Relaxed structures: Fm-3m Ir2P(100) on Fm-3m Au(100)

5 cells of Ir2P(100) on 9 of Au(100), with [031] along [011]; the film is strained by −0.3% and −0.3% in the plane and +0.2% along its normal. The learned potential PET-MAD placed the film on the substrate, for up to three pairs of terminations. DFT then relaxed up to 6 Å on each side of the interface, with the rest of the substrate held and the rest of the film rigid, and the same atoms of each slab alone.

The interface (54 Au, 50 Ir and 25 P atoms), relaxed in r2SCAN+rVV10:
129
Lattice="8.722 0 0 0 8.722 0 0 0 38.4" pbc="T T F"
Au 1.456 1.448 6.788
Au 4.364 1.448 6.788
Au 7.271 1.448 6.788
Au 1.456 4.355 6.788
Au 4.364 4.355 6.788
Au 7.271 4.355 6.788
Au 1.456 7.262 6.788
Au 4.364 7.262 6.788
Au 7.271 7.262 6.788
Au 0.001 2.9 8.825
Au 2.908 2.9 8.825
Au 5.816 2.9 8.825
Au 0.001 5.807 8.825
Au 2.908 5.807 8.825
Au 5.816 5.807 8.825
Au 0.001 8.715 8.825
Au 2.908 8.715 8.825
Au 5.816 8.715 8.825
Au 1.46 1.457 10.893
Au 4.368 1.457 10.893
Au 7.275 1.457 10.893
Au 1.46 4.364 10.893
Au 4.368 4.364 10.893
Au 7.275 4.364 10.893
Au 1.46 7.271 10.893
Au 4.368 7.271 10.893
Au 7.275 7.271 10.893
Au 2.892 0.045 12.894
Au 0.05 2.933 12.894
Au 5.782 2.888 12.894
Au 2.937 5.777 12.894
Au 8.667 0.032 12.965
Au 2.917 2.911 13.041
Au 5.886 5.789 12.965
Au 0.037 5.882 12.965
Au 5.794 8.662 12.966
Au 7.128 1.488 14.871
Au 7.43 4.333 14.871
Au 4.338 7.119 14.871
Au 1.492 7.423 14.872
Au 4.194 1.276 15.087
Au 1.285 1.633 15.086
Au 4.55 4.185 15.087
Au 1.64 4.542 15.086
Au 7.275 7.268 15.342
Au 2.321 0.072 17.146
Au 8.222 0.612 17.148
Au 5.755 2.309 17.147
Au 0.08 3.499 17.144
Au 3.511 5.745 17.144
Au 0.625 6.323 17.149
Au 2.918 2.909 17.169
Au 6.332 5.194 17.152
Au 5.204 8.211 17.152
Ir 3.842 1.147 19.246
Ir 1.156 1.983 19.243
Ir 4.682 3.832 19.244
Ir 1.995 4.671 19.245
Ir 6.497 0.344 19.326
Ir 7.28 2.906 19.334
Ir 8.062 5.469 19.326
Ir 5.482 6.485 19.329
Ir 2.921 7.27 19.332
Ir 0.356 8.049 19.327
P 2.07 0.314 20.619
P 5.511 2.059 20.62
P 0.326 3.754 20.619
P 3.765 5.499 20.619
P 7.28 7.268 20.618
Ir 6.396 0.288 22.027
Ir 3.789 1.165 22.011
Ir 1.177 2.036 22.011
Ir 7.279 2.907 22.035
Ir 4.66 3.777 22.011
Ir 2.048 4.648 22.011
Ir 8.163 5.525 22.026
Ir 5.537 6.384 22.027
Ir 2.918 7.267 22.035
Ir 0.3 8.151 22.027
P 8.147 1.163 23.398
P 2.918 2.906 23.396
P 6.412 4.65 23.398
P 1.175 6.4 23.398
P 4.662 8.135 23.398
Ir 6.407 0.29 24.775
Ir 3.791 1.162 24.775
Ir 1.174 2.034 24.775
Ir 7.279 2.906 24.775
Ir 4.663 3.779 24.775
Ir 2.046 4.651 24.775
Ir 8.152 5.523 24.775
Ir 5.535 6.395 24.775
Ir 2.918 7.268 24.775
Ir 0.302 8.14 24.775
P 2.046 0.29 26.16
P 5.535 2.034 26.16
P 0.302 3.779 26.16
P 3.791 5.523 26.16
P 7.279 7.268 26.16
Ir 6.408 0.289 27.53
Ir 3.792 1.161 27.529
Ir 1.175 2.033 27.53
Ir 7.28 2.905 27.529
Ir 4.664 3.778 27.53
Ir 2.047 4.65 27.529
Ir 8.153 5.522 27.53
Ir 5.536 6.394 27.529
Ir 2.92 7.267 27.53
Ir 0.303 8.139 27.529
P 8.154 1.162 28.916
P 2.921 2.906 28.916
P 6.409 4.651 28.916
P 1.176 6.395 28.916
P 4.665 8.139 28.916
Ir 6.41 0.287 30.297
Ir 3.794 1.159 30.297
Ir 1.177 2.032 30.297
Ir 7.283 2.904 30.297
Ir 4.665 3.776 30.297
Ir 2.049 4.648 30.297
Ir 8.154 5.52 30.297
Ir 5.538 6.393 30.297
Ir 2.921 7.265 30.297
Ir 0.305 8.137 30.297
P 2.048 0.286 31.55
P 5.536 2.031 31.55
P 0.303 3.775 31.55
P 3.792 5.519 31.55
P 7.281 7.264 31.55

The strained slab of Fm-3m Ir2P(100) alone (50 Ir and 25 P atoms), relaxed in r2SCAN+rVV10:
75
Lattice="8.722 0 0 0 8.722 0 0 0 25.6" pbc="T T F"
Ir 6.416 0.292 6.679
Ir 3.796 1.16 6.679
Ir 1.181 2.035 6.679
Ir 7.285 2.904 6.679
Ir 4.671 3.78 6.679
Ir 2.052 4.649 6.679
Ir 8.157 5.522 6.679
Ir 5.538 6.396 6.679
Ir 2.925 7.268 6.679
Ir 0.308 8.137 6.679
P 2.049 0.289 7.954
P 5.538 2.033 7.954
P 0.305 3.778 7.954
P 3.794 5.522 7.954
P 7.283 7.267 7.952
Ir 6.408 0.288 9.379
Ir 3.792 1.161 9.38
Ir 1.174 2.033 9.38
Ir 7.28 2.906 9.38
Ir 4.663 3.777 9.38
Ir 2.047 4.65 9.38
Ir 8.152 5.522 9.379
Ir 5.536 6.394 9.38
Ir 2.919 7.266 9.379
Ir 0.303 8.139 9.38
P 8.151 1.161 10.75
P 2.918 2.905 10.75
P 6.407 4.65 10.75
P 1.174 6.394 10.75
P 4.663 8.138 10.75
Ir 6.406 0.289 12.124
Ir 3.79 1.161 12.124
Ir 1.173 2.033 12.124
Ir 7.279 2.905 12.124
Ir 4.662 3.778 12.124
Ir 2.046 4.65 12.124
Ir 8.151 5.522 12.124
Ir 5.534 6.394 12.124
Ir 2.918 7.266 12.124
Ir 0.301 8.139 12.124
P 2.046 0.289 13.51
P 5.534 2.033 13.51
P 0.301 3.778 13.51
P 3.79 5.522 13.51
P 7.279 7.266 13.51
Ir 6.408 0.288 14.879
Ir 3.791 1.16 14.879
Ir 1.175 2.032 14.879
Ir 7.28 2.904 14.879
Ir 4.663 3.777 14.879
Ir 2.046 4.649 14.879
Ir 8.152 5.521 14.879
Ir 5.535 6.393 14.879
Ir 2.919 7.266 14.879
Ir 0.302 8.138 14.879
P 8.153 1.161 16.265
P 2.92 2.905 16.265
P 6.409 4.649 16.265
P 1.175 6.394 16.265
P 4.664 8.138 16.265
Ir 6.409 0.286 17.646
Ir 3.793 1.158 17.646
Ir 1.176 2.03 17.646
Ir 7.282 2.903 17.646
Ir 4.665 3.775 17.646
Ir 2.049 4.647 17.646
Ir 8.154 5.519 17.646
Ir 5.538 6.392 17.646
Ir 2.92 7.264 17.646
Ir 0.304 8.136 17.646
P 2.047 0.285 18.899
P 5.536 2.03 18.899
P 0.302 3.774 18.899
P 3.791 5.518 18.899
P 7.28 7.263 18.899
